Relaxed point defects in Ba3Ho2O6 (I4/mmm)

Each is one defect in a periodic cell, named by the atoms that it adds and removes. Nearby atoms may have rearranged, and its site needn't be the most stable one. Unless it was free, the lattice is the bulk crystal's, which may come from another functional.

Pb in place of one Ho atom (Ba15Ho9O30Pb, charge +1), loosely relaxed in r2SCAN:
55
Lattice="8.7069 -4.3534 0 -4.3534 -8.7069 0 -2.1767 -2.1767 -10.7203" pbc="T T T"
Ba -2.172 -10.885 -10.709
Ba 2.168 -10.894 -10.682
Ba -2.163 -6.546 -10.681
Ba 2.169 -6.526 -10.681
Ba -2.162 -2.172 -10.681
O 0.006 -10.89 -8.952
O 4.355 -10.888 -8.967
O -2.169 -8.71 -8.953
O 2.177 -8.708 -8.981
O 4.363 -6.529 -8.972
O -2.173 -4.357 -8.97
O 2.183 -13.067 -8.943
O -4.355 -10.885 -8.949
O 0.001 -6.533 -8.942
O 2.179 -4.36 -8.95
Ho 4.354 -8.708 -8.573
Ho 0.004 -13.063 -8.546
Ho -4.344 -8.709 -8.548
Ho 0.006 -8.713 -8.548
Ho 0.003 -4.355 -8.548
Ba -2.169 -10.888 -6.797
Ba 2.187 -10.883 -6.798
Ba -2.173 -6.533 -6.797
Ba 2.176 -6.533 -6.795
Ba 6.532 -6.529 -6.817
O -4.335 -8.707 -6.461
O 0.022 -8.714 -6.459
O 4.353 -8.693 -6.479
O -0.023 -4.351 -6.462
O 4.365 -4.369 -6.459
O 6.528 -6.54 -4.254
O -2.135 -10.92 -4.235
O 2.217 -10.845 -4.239
O -2.225 -6.565 -4.234
O 2.131 -6.485 -4.236
Ba -4.332 -8.691 -3.918
Ba 0.009 -8.717 -3.908
Ba 4.34 -8.741 -3.921
Ba 0.026 -4.373 -3.917
Ba 4.336 -4.337 -3.915
Ho 2.187 -10.869 -2.159
Ho -2.182 -6.548 -2.153
Ho 2.162 -6.525 -2.156
Pb 6.533 -6.532 -2.16
Ho 2.197 -2.188 -2.155
O 4.405 -6.531 -1.861
O 6.538 -4.403 -1.867
O -2.176 -4.308 -1.867
O -0.045 -2.184 -1.855
O 0.006 -10.9 -1.791
O -2.186 -8.712 -1.799
O 2.193 -8.708 -1.8
O -0.001 -6.52 -1.791
O 4.356 -10.888 -1.728
O 2.183 -4.357 -1.733

Pb in place of one Ho atom (Ba15Ho9O30Pb, charge -1), loosely relaxed in r2SCAN:
55
Lattice="8.7069 -4.3534 0 -4.3534 -8.7069 0 -2.1767 -2.1767 -10.7203" pbc="T T T"
Ba -2.209 -10.885 -10.696
O 2.18 -13.053 -9.15
O 0 -6.506 -9.061
O 4.336 -6.507 -9.07
O -2.177 -4.364 -9.089
O 2.172 -8.71 -8.954
O -4.375 -10.902 -8.948
O -2.212 -8.696 -8.851
O -0.005 -10.886 -8.766
O 4.339 -10.89 -8.831
Ho -0.01 -8.679 -8.61
Ho 4.374 -8.679 -8.628
O 2.181 -4.349 -8.562
Ho 0.049 -13.089 -8.517
Ho -4.41 -8.729 -8.531
Ho -0.037 -4.354 -8.526
Ba 2.177 -10.866 -6.794
Ba -2.155 -10.848 -6.848
Ba 2.176 -6.604 -6.818
Ba -2.186 -6.504 -6.809
Ba 6.521 -6.567 -6.644
O 0.051 -8.525 -6.549
O 4.417 -8.544 -6.514
O 4.714 -4.483 -6.456
O -0.334 -4.385 -6.452
O -4.535 -8.831 -6.445
O -1.77 -10.879 -4.326
O 2.07 -10.52 -4.282
O -2.124 -6.719 -4.291
O 2.03 -6.628 -4.283
Ba -0.008 -8.683 -4.032
O 6.471 -6.621 -4.032
Ba 4.398 -8.577 -3.861
Ba 4.445 -4.465 -3.887
Ba -4.466 -8.81 -3.838
Ba -0.198 -4.319 -3.846
Ho 2.157 -10.767 -2.202
Ho -2.222 -6.65 -2.205
Ho 2.065 -6.523 -2.192
O 6.503 -4.222 -2.164
O 0.132 -2.205 -2.176
Ho 2.291 -2.217 -2.244
O 4.209 -6.511 -1.973
O -2.214 -4.505 -1.971
O 4.317 -10.898 -1.834
O 2.147 -4.364 -1.759
O -2.182 -8.792 -1.7
Pb 6.537 -6.524 -1.708
O 2.167 -8.645 -1.568
O -0.076 -6.561 -1.64
O 0.041 -10.889 -1.526
Ba 4.371 -8.698 -0.022
Ba -0.033 -4.356 -0.021
Ba 4.349 -4.385 -0.031
Ba 0 -0.013 -0.016

Pb in place of one Ho atom (Ba15Ho9O30Pb, atomic moments summing to 0.9 μB), loosely relaxed in r2SCAN:
55
Lattice="8.7069 -4.3534 0 -4.3534 -8.7069 0 -2.1767 -2.1767 -10.7203" pbc="T T T"
Ba -2.184 -10.891 -10.699
Ba 2.188 -10.883 -10.709
Ba -2.191 -6.53 -10.712
Ba 2.176 -6.536 -10.716
O 2.197 -13.061 -9.107
O 4.358 -6.515 -9.092
O -2.176 -4.36 -9.054
O -4.359 -10.895 -9.01
O 2.182 -8.712 -8.977
O 0.004 -6.513 -9.002
O -2.192 -8.7 -8.887
O 0.009 -10.894 -8.826
O 4.351 -10.887 -8.781
O 2.192 -4.357 -8.686
Ho 0.002 -8.691 -8.593
Ho 4.371 -8.678 -8.598
Ho 0.051 -13.092 -8.529
Ho -4.38 -8.732 -8.523
Ho -0.016 -4.343 -8.545
Ba -2.164 -10.863 -6.847
Ba 2.164 -10.857 -6.821
Ba 2.188 -6.581 -6.817
Ba -2.142 -6.498 -6.831
Ba 6.534 -6.559 -6.689
O 0.043 -8.592 -6.519
O 4.362 -8.518 -6.495
O 4.643 -4.483 -6.454
O -0.232 -4.346 -6.463
O -4.44 -8.897 -6.434
O -1.87 -10.94 -4.297
O 2.074 -10.618 -4.277
O -2.118 -6.552 -4.275
O 2.045 -6.547 -4.263
O 6.491 -6.667 -4.098
Ba 0.013 -8.701 -3.988
Ba -4.387 -8.76 -3.851
Ba 4.395 -8.645 -3.892
Ba -0.105 -4.364 -3.89
Ba 4.396 -4.403 -3.908
Ho 2.17 -10.798 -2.194
Ho -2.19 -6.601 -2.187
Ho 2.106 -6.521 -2.172
Ho 2.271 -2.217 -2.211
O 6.529 -4.286 -2.09
O 0.083 -2.193 -2.048
O 4.34 -10.895 -1.852
O 4.282 -6.52 -1.917
Pb 6.534 -6.534 -1.924
O -2.175 -8.756 -1.813
O -2.186 -4.442 -1.817
O -0.033 -6.547 -1.678
O 2.163 -4.366 -1.729
O 0.034 -10.892 -1.597
O 2.19 -8.67 -1.646
Ba 0.017 -0.013 -0.004

Pb in place of one Ho atom (Ba15Ho9O30Pb, charge +1), relaxed in HSE06:
55
Lattice="8.7069 -4.3534 0 -4.3534 -8.7069 0 -2.1767 -2.1767 -10.7203" pbc="T T T"
Ba -2.174 -10.886 -10.698
Ba 2.17 -10.896 -10.67
Ba -2.163 -6.542 -10.669
Ba 2.169 -6.523 -10.67
Ba -2.162 -2.171 -10.675
O 4.353 -10.889 -8.957
O 2.178 -8.708 -8.979
O 4.362 -6.528 -8.974
O -2.172 -4.355 -8.971
O 2.183 -13.071 -8.934
O -4.354 -10.885 -8.945
O 0.007 -10.89 -8.944
O -2.168 -8.705 -8.945
O 0.004 -6.533 -8.932
O 2.177 -4.361 -8.937
Ho 4.355 -8.707 -8.571
Ho 0.003 -13.064 -8.536
Ho -4.345 -8.71 -8.539
Ho 0.008 -8.712 -8.539
Ho 0 -4.354 -8.538
Ba -2.172 -10.887 -6.806
Ba 2.189 -10.886 -6.799
Ba -2.173 -6.529 -6.799
Ba 2.178 -6.536 -6.797
Ba 6.53 -6.532 -6.82
O -4.337 -8.708 -6.459
O 0.03 -8.715 -6.457
O 4.353 -8.689 -6.484
O 4.369 -4.377 -6.456
O -0.034 -4.349 -6.458
O 6.532 -6.54 -4.271
O -2.139 -10.927 -4.243
O 2.231 -10.851 -4.24
O -2.228 -6.561 -4.237
O 2.128 -6.48 -4.238
Ba -4.33 -8.688 -3.919
Ba 0.009 -8.713 -3.908
Ba 4.344 -8.735 -3.929
Ba 0.02 -4.371 -3.919
Ba 4.337 -4.343 -3.916
Ho 2.19 -10.872 -2.169
Ho -2.182 -6.548 -2.165
Ho 2.161 -6.524 -2.167
Pb 6.533 -6.535 -2.195
Ho 2.196 -2.189 -2.171
O 4.418 -6.53 -1.862
O 6.538 -4.42 -1.868
O -2.179 -4.296 -1.863
O -0.059 -2.183 -1.859
O 0.009 -10.899 -1.8
O -2.186 -8.714 -1.804
O 2.192 -8.707 -1.805
O -0.003 -6.519 -1.792
O 4.357 -10.885 -1.726
O 2.181 -4.356 -1.732

Pb in place of one Ho atom (Ba15Ho9O30Pb, atomic moments summing to 0.9 μB), relaxed in HSE06:
55
Lattice="8.7069 -4.3534 0 -4.3534 -8.7069 0 -2.1767 -2.1767 -10.7203" pbc="T T T"
Ba -2.182 -10.885 -10.708
Ba 2.186 -10.885 -10.709
Ba -2.186 -6.533 -10.711
Ba 2.177 -6.539 -10.712
Ba -2.163 -2.187 -10.719
O 2.198 -13.06 -9.098
O 4.355 -6.514 -9.087
O -4.352 -10.896 -9.009
O 2.18 -8.711 -8.969
O 0.008 -6.514 -8.994
O -2.176 -4.363 -9.05
O -2.191 -8.7 -8.885
O 0.01 -10.893 -8.824
O 4.349 -10.889 -8.784
O 2.192 -4.356 -8.686
Ho 0.001 -8.691 -8.575
Ho 4.37 -8.679 -8.595
Ho 0.05 -13.092 -8.522
Ho -4.379 -8.733 -8.517
Ho -0.016 -4.344 -8.536
Ba -2.168 -10.864 -6.843
Ba 2.167 -10.86 -6.814
Ba 2.184 -6.582 -6.805
Ba -2.144 -6.502 -6.824
Ba 6.533 -6.557 -6.689
O 0.038 -8.595 -6.51
O 4.375 -8.521 -6.499
O 4.638 -4.491 -6.455
O -0.223 -4.335 -6.461
O -4.446 -8.888 -6.433
O -1.882 -10.937 -4.297
O 2.087 -10.618 -4.274
O -2.134 -6.553 -4.274
O 2.046 -6.545 -4.259
O 6.495 -6.664 -4.116
Ba 0.012 -8.703 -3.99
Ba 4.396 -8.643 -3.899
Ba -0.105 -4.362 -3.891
Ba 4.396 -4.405 -3.911
Ba -4.39 -8.765 -3.848
Ho 2.173 -10.801 -2.2
Ho -2.192 -6.599 -2.194
Ho 2.109 -6.521 -2.178
Ho 2.269 -2.215 -2.22
O 6.527 -4.292 -2.087
Pb 6.534 -6.536 -1.972
O 0.078 -2.193 -2.043
O 4.29 -6.521 -1.916
O 4.34 -10.896 -1.845
O -2.176 -8.756 -1.817
O -2.185 -4.434 -1.821
O 2.189 -8.67 -1.652
O -0.035 -6.544 -1.688
O 2.167 -4.365 -1.733
O 0.036 -10.893 -1.606

Pb in place of one Ho atom (Ba15Ho9O30Pb, charge -1), relaxed in HSE06:
55
Lattice="8.7069 -4.3534 0 -4.3534 -8.7069 0 -2.1767 -2.1767 -10.7203" pbc="T T T"
Ba -2.206 -10.884 -10.711
O 2.183 -13.056 -9.138
O 0.004 -6.506 -9.059
O 4.334 -6.505 -9.068
O -2.178 -4.364 -9.082
O 2.171 -8.709 -8.954
O -4.369 -10.902 -8.943
O -2.211 -8.696 -8.855
O -0.004 -10.886 -8.77
O 4.338 -10.891 -8.828
Ho -0.009 -8.678 -8.598
Ho 4.371 -8.679 -8.628
O 2.181 -4.348 -8.57
Ho 0.051 -13.09 -8.507
Ho -4.407 -8.731 -8.52
Ho -0.038 -4.353 -8.516
Ba -2.153 -10.852 -6.855
Ba 2.176 -10.863 -6.798
Ba 2.17 -6.608 -6.819
Ba -2.185 -6.504 -6.807
Ba 6.518 -6.567 -6.642
O 0.04 -8.525 -6.543
O 4.422 -8.543 -6.519
O -4.527 -8.829 -6.439
O 4.704 -4.489 -6.449
O -0.327 -4.373 -6.447
O -1.775 -10.879 -4.328
O 2.079 -10.517 -4.286
O -2.131 -6.721 -4.291
O 2.024 -6.613 -4.284
Ba -0.006 -8.684 -4.037
O 6.474 -6.623 -4.041
Ba 4.408 -8.574 -3.858
Ba 4.449 -4.479 -3.873
Ba -4.471 -8.817 -3.825
Ba -0.204 -4.31 -3.836
Ho 2.292 -2.217 -2.252
Ho 2.159 -10.766 -2.213
Ho -2.223 -6.651 -2.212
Ho 2.065 -6.522 -2.199
O 6.502 -4.22 -2.161
O 0.135 -2.205 -2.167
O 4.205 -6.518 -1.966
O -2.215 -4.51 -1.959
O 4.317 -10.901 -1.831
Pb 6.532 -6.525 -1.751
O 2.149 -4.364 -1.764
O -2.183 -8.792 -1.7
O 2.166 -8.645 -1.579
O -0.078 -6.554 -1.649
O 0.044 -10.89 -1.536
Ba 4.366 -8.703 -0.021
Ba -0.028 -4.35 -0.019
Ba 4.351 -4.387 -0.035
Ba -0.002 -0.011 -0.009
